Relaxed surfaces of Hf4MnVCr6O32 (Cm)

Miller indices refer to the conventional cell with roughly a = 19.7 Å, b = 11.4 Å, c = 5.4 Å, beta = 90.3°. A slab's termination, or an adsorbate's site, needn't be the most stable one. Unless it was free, the lattice is the bulk crystal's, which may come from another functional.

A (001) slab (12 Cr, 8 Hf, 2 Mn, 64 O and 2 V atoms), relaxed in r2SCAN+rVV10 with the first 40 atoms held:
88
Lattice="11.406 0 0 -5.703 9.6866 0 0 0 26.9325" pbc="T T F"
O 1.465 1.097 11.767
O 4.216 1.104 11.755
O 7.19 1.104 11.755
O 9.941 1.097 11.767
O -1.459 5.905 11.807
O 1.459 5.905 11.807
O 4.381 5.986 11.767
O 7.025 5.986 11.767
O 2.857 3.397 12.202
O 8.549 3.397 12.202
O 5.703 8.218 12.216
O 0 8.31 12.238
Cr 2.858 1.752 12.435
Cr 8.548 1.752 12.435
Mn 5.703 6.614 12.431
V 0 6.591 12.504
O 0 3.513 12.851
O -2.892 8.355 12.935
O 2.892 8.355 12.935
O 5.703 3.534 12.969
O 2.865 1.489 13.98
O 8.542 1.489 13.98
O 5.703 6.34 13.961
O 0 6.325 14.082
Cr 0 3.247 14.391
Cr 5.703 3.258 14.519
Cr -2.877 8.092 14.481
Cr 2.877 8.092 14.481
O 0 1.591 14.618
O 5.703 1.618 14.749
O -2.929 6.444 14.71
O 2.929 6.444 14.71
O -1.377 3.872 15.077
O 1.377 3.872 15.077
O -1.509 8.743 15.145
O 1.509 8.743 15.145
O 4.34 3.937 15.192
O 7.066 3.937 15.192
O -4.261 8.744 15.158
O 4.261 8.744 15.158
O 0 3.48 7.488
O 5.703 3.488 7.623
O -2.887 8.328 7.582
O 2.887 8.328 7.582
Cr 0 3.191 9.013
Cr -2.871 8.038 9.11
Cr 2.871 8.038 9.11
Cr 5.703 3.205 9.155
O 0 1.535 9.261
O -2.891 6.386 9.347
O 2.891 6.386 9.347
O 5.703 1.56 9.395
O -1.365 3.853 9.702
O 1.365 3.853 9.702
O 4.335 3.883 9.837
O 7.071 3.883 9.837
O -4.242 8.703 9.812
O -1.493 8.693 9.77
O 1.493 8.693 9.77
O 4.242 8.703 9.812
Hf 0 0.124 10.72
Hf -2.764 4.884 10.76
Hf 2.764 4.884 10.76
Hf 0 9.684 10.816
Hf 0 0.192 16.082
Hf -2.742 4.939 16.122
Hf 2.742 4.939 16.122
Hf 5.703 0.051 16.18
O 1.461 1.137 17.137
O 9.945 1.137 17.137
O 4.207 1.154 17.106
O 7.199 1.154 17.106
O 4.387 6.036 17.122
O 7.019 6.036 17.122
O -1.46 5.948 17.175
O 1.46 5.948 17.175
O 2.865 3.458 17.562
O 8.541 3.458 17.562
O 5.703 8.273 17.588
O 0 8.377 17.591
Cr 2.855 1.809 17.804
Cr 8.551 1.809 17.804
Mn 5.703 6.668 17.798
V 0 6.654 17.889
O 2.88 1.522 19.332
O 8.526 1.522 19.332
O 5.703 6.352 19.315
O 0 6.39 19.443

A (001) slab (18 Cr, 12 Hf, 3 Mn, 96 O and 3 V atoms), relaxed in r2SCAN+rVV10 with the first 54 atoms held:
132
Lattice="11.406 0 0 -5.703 9.6866 0 0 0 32.2834" pbc="T T F"
V 0 6.591 12.504
O 0 3.513 12.851
O -2.892 8.355 12.935
O 2.892 8.355 12.935
O 5.703 3.534 12.969
O 2.865 1.489 13.98
O 8.542 1.489 13.98
O 5.703 6.34 13.961
O 0 6.325 14.082
Cr 0 3.247 14.391
Cr 5.703 3.258 14.519
Cr -2.877 8.092 14.481
Cr 2.877 8.092 14.481
O 0 1.591 14.618
O 5.703 1.618 14.749
O -2.929 6.444 14.71
O 2.929 6.444 14.71
O -1.377 3.872 15.077
O 1.377 3.872 15.077
O -1.509 8.743 15.145
O 1.509 8.743 15.145
O 4.34 3.937 15.192
O 7.066 3.937 15.192
O -4.261 8.744 15.158
O 4.261 8.744 15.158
Hf 0 0.186 16.079
Hf -2.751 4.938 16.114
Hf 2.751 4.938 16.114
Hf 5.703 0.049 16.171
O 1.465 1.151 17.118
O 4.216 1.158 17.106
O 7.19 1.158 17.106
O 9.941 1.151 17.118
O 4.381 6.04 17.118
O 7.025 6.04 17.118
O -1.459 5.959 17.158
O 1.459 5.959 17.158
O 2.857 3.451 17.553
O 8.549 3.451 17.553
O 5.703 8.272 17.567
O 0 8.364 17.589
Cr 2.858 1.806 17.786
Cr 8.548 1.806 17.786
Mn 5.703 6.669 17.782
V 0 6.645 17.855
O 0 3.568 18.202
O 5.703 3.589 18.32
O -2.892 8.409 18.286
O 2.892 8.409 18.286
O 2.865 1.543 19.331
O 8.542 1.543 19.331
O 5.703 6.394 19.312
O 0 6.379 19.432
Cr 0 3.301 19.742
O 0 3.47 7.479
O 5.703 3.485 7.617
O -2.884 8.33 7.578
O 2.884 8.33 7.578
Cr 0 3.187 9.005
Cr -2.867 8.039 9.106
Cr 2.867 8.039 9.106
Cr 5.703 3.205 9.15
O 0 1.531 9.256
O -2.889 6.387 9.339
O 2.889 6.387 9.339
O 5.703 1.561 9.393
O -1.366 3.851 9.69
O 1.366 3.851 9.69
O 4.335 3.885 9.831
O 7.071 3.885 9.831
O -4.239 8.702 9.809
O -1.489 8.694 9.766
O 1.489 8.694 9.766
O 4.239 8.702 9.809
Hf 0 0.119 10.714
Hf 5.703 0.001 10.817
Hf -2.762 4.883 10.751
Hf 2.762 4.883 10.751
O 4.204 1.105 11.744
O 7.202 1.105 11.744
O 1.459 1.096 11.765
O 9.947 1.096 11.765
O -1.449 5.905 11.785
O 1.449 5.905 11.785
O 4.38 5.986 11.764
O 7.026 5.986 11.764
O 2.843 3.395 12.194
O 8.563 3.395 12.194
O 5.703 8.215 12.213
O 0 8.309 12.233
Cr 2.849 1.751 12.435
Cr 8.557 1.751 12.435
Mn 5.703 6.612 12.431
Cr -2.877 8.146 19.832
Cr 2.877 8.146 19.832
Cr 5.703 3.319 19.872
O 0 1.646 19.974
O 5.703 1.68 20.102
O -2.927 6.499 20.068
O 2.927 6.499 20.068
O -1.373 3.924 20.435
O 1.373 3.924 20.435
O -4.259 8.796 20.523
O -1.512 8.797 20.498
O 1.512 8.797 20.498
O 4.259 8.796 20.523
O 4.343 3.996 20.554
O 7.063 3.996 20.554
Hf 0 0.246 21.439
Hf 5.703 0.108 21.53
Hf -2.74 4.993 21.479
Hf 2.74 4.993 21.479
O 1.46 1.193 22.493
O 4.206 1.209 22.455
O 7.2 1.209 22.455
O 9.946 1.193 22.493
O -1.459 6.003 22.533
O 1.459 6.003 22.533
O 4.387 6.093 22.478
O 7.019 6.093 22.478
O 2.864 3.512 22.919
O 8.542 3.512 22.919
O 5.703 8.329 22.948
O 0 8.434 22.94
Cr 2.856 1.863 23.159
Cr 8.55 1.863 23.159
V 0 6.712 23.245
Mn 5.703 6.723 23.155
O 2.885 1.574 24.686
O 8.521 1.574 24.686
O 5.703 6.406 24.671
O 0 6.456 24.8
